Relaxed structures from a DFT study of SiHN(CH3)2 adsorbed on Si-terminated TaSi2(10-12)

They can include metastable forms and reference structures, such as a clean host or a free molecule. Learned potentials proposed many of the starting structures, and made any amorphous part.

A slab (C2H7NSi61Ta27), relaxed in rev-vdW-DF2 with the first 45 atoms held:
98
Lattice="14.3049 0 0 -4.6427 10.6756 0 0 0 25" pbc="T T F"
Si 10.787 1.638 6
Si 6.519 2.264 6.038
Si -0.298 5.197 6
Si 9.74 5.822 6.038
Si 2.923 8.755 6
Si -1.344 9.381 6.038
Si 13.721 0.529 6.488
Si 2.636 4.087 6.488
Si 5.857 7.646 6.488
Ta 8.317 0.564 6.88
Si 4.068 1.101 6.86
Ta 11.538 4.123 6.88
Si 7.289 4.66 6.86
Ta 0.454 7.681 6.88
Si 10.509 8.218 6.86
Ta 0.257 3.004 7.31
Ta 3.478 6.563 7.31
Ta 6.698 10.121 7.31
Ta 1.67 0.107 7.74
Ta 4.891 3.665 7.74
Ta 8.112 7.224 7.74
Si 9.069 3.049 7.759
Si -2.015 6.607 7.759
Si 1.205 10.166 7.759
Si 12.182 1.921 8.132
Si 1.098 5.48 8.132
Si 4.319 9.038 8.132
Si 6.761 2.045 8.581
Si 2.493 2.671 8.62
Si 9.981 5.604 8.581
Si 5.714 6.229 8.62
Si -1.103 9.162 8.581
Si 8.935 9.788 8.62
Si 9.695 0.936 9.069
Si -1.389 4.494 9.069
Si 1.831 8.053 9.069
Si 0.042 1.508 9.442
Si 3.263 5.067 9.442
Si 6.483 8.625 9.442
Ta 4.291 0.971 9.461
Ta 7.512 4.53 9.461
Ta 10.733 8.088 9.461
Ta 10.536 3.411 9.891
Ta -0.548 6.97 9.891
Ta 2.672 10.528 9.891
Ta 11.949 0.512 10.298
Si 5.052 3.459 10.335
Ta 0.855 4.072 10.285
Si 8.274 7 10.315
Ta 4.091 7.635 10.304
Si -2.822 10.557 10.308
Si 8.196 2.307 10.682
Si 11.403 5.881 10.694
Si 0.32 9.435 10.69
Si 12.776 3.078 11.17
Si 5.931 6.006 11.195
Si 1.694 6.632 11.157
Si 4.91 10.2 11.17
Si 2.668 2.465 11.28
Si 9.139 9.571 11.273
Si 5.678 1.335 11.686
Si 8.902 4.891 11.698
Si -2.216 8.467 11.713
Ta 0.283 1.399 12.024
Ta 6.708 8.524 12.028
Ta 3.501 4.975 12.073
Si 10.409 1.919 12.21
Si -0.691 5.494 12.203
Si 2.526 9.045 12.216
Ta 3.323 0.211 12.375
Ta 6.567 3.795 12.409
Ta 9.773 7.337 12.394
Ta 7.909 0.919 12.837
Ta 11.139 4.473 12.844
Ta 0.048 8.029 12.833
Si 12.205 0.262 12.943
Si 1.069 3.846 12.904
Si 4.316 7.438 12.923
Si 7.407 6.242 13.161
Si -3.689 9.775 13.245
Si 4.198 2.609 13.283
Si 12.767 2.642 13.575
Si 8.894 3.307 13.616
Si 1.726 6.254 13.575
Si -2.214 6.872 13.626
Si 4.898 9.787 13.585
Si 0.981 10.434 13.611
Si 4.955 4.81 14.243
N 4.338 3.194 15.123
H 2.318 3.841 15.294
H 5.056 5.712 15.449
H 6.295 2.435 15.452
C 3.067 3.29 15.878
C 5.342 2.525 15.986
H 2.681 2.28 16.092
H 4.992 1.519 16.267
H 3.246 3.821 16.826
H 5.484 3.128 16.898

A slab (C2H7NSi61Ta27), relaxed in rev-vdW-DF2 with the first 45 atoms held:
98
Lattice="14.3049 0 0 -4.6427 10.6756 0 0 0 25" pbc="T T F"
Si 10.787 1.638 6
Si 6.519 2.264 6.038
Si -0.298 5.197 6
Si 9.74 5.822 6.038
Si 2.923 8.755 6
Si -1.344 9.381 6.038
Si 13.721 0.529 6.488
Si 2.636 4.087 6.488
Si 5.857 7.646 6.488
Ta 8.317 0.564 6.88
Si 4.068 1.101 6.86
Ta 11.538 4.123 6.88
Si 7.289 4.66 6.86
Ta 0.454 7.681 6.88
Si 10.509 8.218 6.86
Ta 0.257 3.004 7.31
Ta 3.478 6.563 7.31
Ta 6.698 10.121 7.31
Ta 1.67 0.107 7.74
Ta 4.891 3.665 7.74
Ta 8.112 7.224 7.74
Si 9.069 3.049 7.759
Si -2.015 6.607 7.759
Si 1.205 10.166 7.759
Si 12.182 1.921 8.132
Si 1.098 5.48 8.132
Si 4.319 9.038 8.132
Si 6.761 2.045 8.581
Si 2.493 2.671 8.62
Si 9.981 5.604 8.581
Si 5.714 6.229 8.62
Si -1.103 9.162 8.581
Si 8.935 9.788 8.62
Si 9.695 0.936 9.069
Si -1.389 4.494 9.069
Si 1.831 8.053 9.069
Si 0.042 1.508 9.442
Si 3.263 5.067 9.442
Si 6.483 8.625 9.442
Ta 4.291 0.971 9.461
Ta 7.512 4.53 9.461
Ta 10.733 8.088 9.461
Ta 10.536 3.411 9.891
Ta -0.548 6.97 9.891
Ta 2.672 10.528 9.891
Ta 11.948 0.516 10.301
Si 5.046 3.444 10.31
Ta 0.859 4.077 10.295
Si 8.271 7.004 10.31
Ta 4.084 7.62 10.293
Si -2.821 10.565 10.306
Si 8.18 2.326 10.696
Si 11.397 5.886 10.695
Si 0.326 9.44 10.702
Si 4.918 10.17 11.149
Si 12.776 3.08 11.166
Si 1.694 6.621 11.17
Si 2.694 2.476 11.271
Si 5.919 6.02 11.26
Si 9.142 9.58 11.264
Si 5.658 1.354 11.656
Si 8.873 4.919 11.706
Si -2.217 8.483 11.707
Ta 0.291 1.412 12.025
Ta 3.518 4.96 12.022
Ta 6.729 8.522 12.03
Si 10.397 1.929 12.206
Si -0.691 5.474 12.215
Si 2.539 9.046 12.241
Ta 3.319 0.243 12.368
Ta 6.54 3.782 12.396
Ta 9.766 7.348 12.383
Ta 11.136 4.48 12.838
Ta 0.041 8.004 12.815
Si 12.205 0.287 12.939
Ta 7.908 0.947 12.85
Si 1.12 3.823 12.941
Si 4.35 7.385 12.94
Si 7.387 6.223 13.235
Si -3.703 9.785 13.241
Si 4.28 2.674 13.295
Si 12.789 2.675 13.573
Si 8.899 3.337 13.638
Si 1.688 6.2 13.579
Si -2.214 6.889 13.627
Si 4.973 9.843 13.553
Si 0.901 10.355 13.656
Si 6.398 1.963 14.708
N 5.557 0.368 15.463
H 3.526 0.968 15.538
H 2.859 10.251 15.804
H 6.625 2.725 15.986
C 4.265 0.463 16.174
C 1.888 10.314 16.317
H -0.747 10.131 16.419
H 1.514 9.297 16.515
H 4.401 1.041 17.102
H 6.662 0.172 17.271

A slab (C2H7NSi61Ta27), relaxed in rev-vdW-DF2 with the first 45 atoms held:
98
Lattice="14.3049 0 0 -4.6427 10.6756 0 0 0 25" pbc="T T F"
Si 10.787 1.638 6
Si 6.519 2.264 6.038
Si -0.298 5.197 6
Si 9.74 5.822 6.038
Si 2.923 8.755 6
Si -1.344 9.381 6.038
Si 13.721 0.529 6.488
Si 2.636 4.087 6.488
Si 5.857 7.646 6.488
Ta 8.317 0.564 6.88
Si 4.068 1.101 6.86
Ta 11.538 4.123 6.88
Si 7.289 4.66 6.86
Ta 0.454 7.681 6.88
Si 10.509 8.218 6.86
Ta 0.257 3.004 7.31
Ta 3.478 6.563 7.31
Ta 6.698 10.121 7.31
Ta 1.67 0.107 7.74
Ta 4.891 3.665 7.74
Ta 8.112 7.224 7.74
Si 9.069 3.049 7.759
Si -2.015 6.607 7.759
Si 1.205 10.166 7.759
Si 12.182 1.921 8.132
Si 1.098 5.48 8.132
Si 4.319 9.038 8.132
Si 6.761 2.045 8.581
Si 2.493 2.671 8.62
Si 9.981 5.604 8.581
Si 5.714 6.229 8.62
Si -1.103 9.162 8.581
Si 8.935 9.788 8.62
Si 9.695 0.936 9.069
Si -1.389 4.494 9.069
Si 1.831 8.053 9.069
Si 0.042 1.508 9.442
Si 3.263 5.067 9.442
Si 6.483 8.625 9.442
Ta 4.291 0.971 9.461
Ta 7.512 4.53 9.461
Ta 10.733 8.088 9.461
Ta 10.536 3.411 9.891
Ta -0.548 6.97 9.891
Ta 2.672 10.528 9.891
Ta 11.944 0.509 10.291
Ta 0.858 4.06 10.309
Si 8.269 6.999 10.313
Ta 4.088 7.628 10.304
Si -2.825 10.555 10.304
Si 5.054 3.453 10.363
Si 8.188 2.312 10.691
Si 11.402 5.886 10.693
Si 0.326 9.443 10.691
Si 2.764 2.465 11.149
Si 12.78 3.064 11.16
Si 5.951 6.018 11.211
Si 1.699 6.636 11.178
Si 4.909 10.19 11.165
Si 9.136 9.576 11.26
Si 5.635 1.368 11.724
Si 8.898 4.909 11.71
Si -2.217 8.467 11.713
Ta 0.304 1.398 12.04
Ta 6.721 8.523 12.035
Ta 3.487 4.939 12.071
Si 10.414 1.909 12.197
Si -0.705 5.507 12.184
Si 2.531 9.042 12.215
Ta 3.304 0.194 12.366
Ta 6.626 3.81 12.409
Ta 9.768 7.345 12.383
Ta 7.909 0.927 12.845
Ta 11.156 4.472 12.838
Ta 0.052 8.028 12.828
Si 12.233 0.285 12.933
Si 4.319 7.425 12.935
Si 1.086 3.84 12.955
Si 7.391 6.234 13.214
Si -3.716 9.752 13.248
Si 3.081 2.509 13.532
Si 12.829 2.692 13.571
Si 8.946 3.296 13.628
Si 1.638 6.189 13.598
Si -2.22 6.87 13.619
Si 4.93 9.81 13.58
Si 1.004 10.406 13.616
H 5.974 3.124 14.094
Si 4.814 4.29 14.171
N 4.833 4.642 15.845
H 2.768 5.07 15.906
H 6.895 4.249 16.059
C 3.64 5.038 16.576
C 6.032 4.551 16.667
H 3.766 6.041 17.024
H 6.261 5.53 17.127
H 3.423 4.321 17.388
H 5.894 3.813 17.477

A slab (C2H7NSi61Ta27), relaxed in rev-vdW-DF2 with the first 45 atoms held:
98
Lattice="14.3049 0 0 -4.6427 10.6756 0 0 0 25" pbc="T T F"
Si 10.787 1.638 6
Si 6.519 2.264 6.038
Si -0.298 5.197 6
Si 9.74 5.822 6.038
Si 2.923 8.755 6
Si -1.344 9.381 6.038
Si 13.721 0.529 6.488
Si 2.636 4.087 6.488
Si 5.857 7.646 6.488
Ta 8.317 0.564 6.88
Si 4.068 1.101 6.86
Ta 11.538 4.123 6.88
Si 7.289 4.66 6.86
Ta 0.454 7.681 6.88
Si 10.509 8.218 6.86
Ta 0.257 3.004 7.31
Ta 3.478 6.563 7.31
Ta 6.698 10.121 7.31
Ta 1.67 0.107 7.74
Ta 4.891 3.665 7.74
Ta 8.112 7.224 7.74
Si 9.069 3.049 7.759
Si -2.015 6.607 7.759
Si 1.205 10.166 7.759
Si 12.182 1.921 8.132
Si 1.098 5.48 8.132
Si 4.319 9.038 8.132
Si 6.761 2.045 8.581
Si 2.493 2.671 8.62
Si 9.981 5.604 8.581
Si 5.714 6.229 8.62
Si -1.103 9.162 8.581
Si 8.935 9.788 8.62
Si 9.695 0.936 9.069
Si -1.389 4.494 9.069
Si 1.831 8.053 9.069
Si 0.042 1.508 9.442
Si 3.263 5.067 9.442
Si 6.483 8.625 9.442
Ta 4.291 0.971 9.461
Ta 7.512 4.53 9.461
Ta 10.733 8.088 9.461
Ta 10.536 3.411 9.891
Ta -0.548 6.97 9.891
Ta 2.672 10.528 9.891
Ta 11.948 0.511 10.3
Si 5.045 3.448 10.337
Ta 0.852 4.065 10.292
Si 8.275 6.998 10.312
Ta 4.089 7.628 10.316
Si -2.824 10.553 10.312
Si 8.182 2.315 10.697
Si 11.399 5.884 10.694
Si 0.318 9.447 10.696
Si 2.696 2.439 11.184
Si 12.777 3.071 11.167
Si 5.966 6.014 11.173
Si 1.698 6.645 11.178
Si 4.906 10.198 11.175
Si 9.142 9.568 11.259
Si 8.878 4.891 11.728
Si -2.214 8.471 11.708
Si 5.628 1.376 11.752
Ta 0.282 1.398 12.024
Ta 6.717 8.527 12.025
Ta 3.503 4.95 12.098
Si 10.412 1.911 12.197
Si -0.686 5.479 12.186
Si 2.525 9.035 12.213
Ta 3.313 0.214 12.39
Ta 6.559 3.808 12.439
Ta 9.773 7.339 12.391
Ta 7.914 0.91 12.841
Ta 11.14 4.465 12.836
Ta 0.045 8.022 12.833
Si 12.216 0.257 12.944
Si 1.12 3.789 12.926
Si 4.351 7.462 12.941
Si 7.394 6.285 13.192
Si -3.712 9.769 13.243
Si 3.878 2.617 13.295
Si 12.751 2.629 13.567
Si 8.913 3.271 13.626
Si 1.582 6.134 13.582
Si -2.215 6.858 13.609
Si 4.92 9.798 13.596
Si 1.018 10.391 13.626
Si 5.089 5.026 14.111
H 5.978 3.542 14.24
H 3.25 6.418 15.742
N 5.083 5.367 15.786
H 6.945 4.422 16.111
C 4.044 6.14 16.451
C 6.178 4.977 16.667
H 4.462 7.068 16.88
H 6.649 5.869 17.116
H 3.588 5.554 17.268
H 5.804 4.334 17.483
